Relaxed surfaces of TaTi2C3 (Immm)

Miller indices refer to the conventional cell with roughly a = 3.1 Å, b = 9.3 Å, c = 4.4 Å. A slab's termination, or an adsorbate's site, needn't be the most stable one. Unless it was free, the lattice is the bulk crystal's, which may come from another functional.

A (130) slab (24 C, 8 Ta and 16 Ti atoms), relaxed in HSE06+D4 with the first 24 atoms held:
48
Lattice="2.1878 6.5665 0 -8.7511 0 0 0 0 21.4877" pbc="T T F"
C -6.563 0.01 6.191
C -2.188 0.01 6.191
C -4.376 2.185 6.182
C 0 2.185 6.182
C -6.563 4.382 6.165
C -2.188 4.382 6.165
Ti -4.376 0.006 6.312
Ti 0 0.006 6.312
Ti -6.563 2.185 6.304
Ti -2.188 2.185 6.304
Ta -4.376 4.392 6.316
Ta 0 4.392 6.316
Ti -6.563 0.001 8.419
Ti -2.188 0.001 8.419
C -6.563 2.188 8.381
Ta -4.376 2.179 8.422
C -2.188 2.188 8.381
Ta 0 2.179 8.422
Ti -6.563 4.394 8.44
C -4.376 4.395 8.376
Ti -2.188 4.394 8.44
C 0 4.395 8.376
C -6.563 6.556 8.374
C -2.188 6.556 8.374
Ta -4.376 0.018 10.529
Ta 0 0.018 10.529
Ti -6.562 2.193 10.539
Ti -2.186 2.193 10.539
Ti -4.376 4.355 10.517
Ti -0.001 4.355 10.517
C -6.563 0.008 10.575
C -2.187 0.008 10.575
C -4.376 2.212 10.592
C -0.001 2.212 10.592
C -6.563 4.359 10.573
C -2.188 4.359 10.573
Ti -6.564 0.005 12.634
Ti -2.189 0.005 12.634
Ti -4.375 2.185 12.623
Ti 0.001 2.185 12.623
Ta -6.563 4.373 12.624
Ta -2.187 4.373 12.624
C -6.564 2.18 12.732
C -2.189 2.18 12.732
C -4.374 0.011 12.768
C 0.002 0.011 12.768
C -4.375 4.381 12.759
C 0 4.381 12.759

A (130) slab with H added as an adsorbate (24 C, 1 H, 8 Ta and 16 Ti atoms), relaxed in HSE06+D4 with the first 24 atoms held:
49
Lattice="2.1878 6.5665 0 -8.7511 0 0 0 0 21.4877" pbc="T T F"
C -6.563 0.01 6.191
C -2.188 0.01 6.191
C -4.376 2.185 6.182
C 0 2.185 6.182
C -6.563 4.382 6.165
C -2.188 4.382 6.165
Ti -4.376 0.006 6.312
Ti 0 0.006 6.312
Ti -6.563 2.185 6.304
Ti -2.188 2.185 6.304
Ta -4.376 4.392 6.316
Ta 0 4.392 6.316
Ti -6.563 0.001 8.419
Ti -2.188 0.001 8.419
C -6.563 2.188 8.381
Ta -4.376 2.179 8.422
C -2.188 2.188 8.381
Ta 0 2.179 8.422
Ti -6.563 4.394 8.44
C -4.376 4.395 8.376
Ti -2.188 4.394 8.44
C 0 4.395 8.376
C -6.563 6.556 8.374
C -2.188 6.556 8.374
Ta -4.368 0.023 10.527
Ta -0.005 0.013 10.524
Ti -6.565 2.191 10.53
Ti -2.187 2.194 10.52
Ti -4.372 4.355 10.506
Ti -0.005 4.36 10.514
C -6.561 0.009 10.58
C -2.188 0.004 10.57
C -4.379 2.212 10.598
C 0.002 2.21 10.598
C -6.567 4.355 10.576
C -2.186 4.364 10.567
Ti -2.192 0.006 12.625
Ti -4.323 2.193 12.607
Ti -0.051 2.186 12.607
Ta -6.572 4.425 12.609
Ta -2.185 4.383 12.614
Ti -4.367 6.529 12.607
C -2.189 2.185 12.738
C -0.005 4.392 12.75
C -4.364 0.009 12.757
C -0.01 0.015 12.773
C -6.559 2.187 12.827
C -4.37 4.399 12.757
H -6.576 1.877 13.902
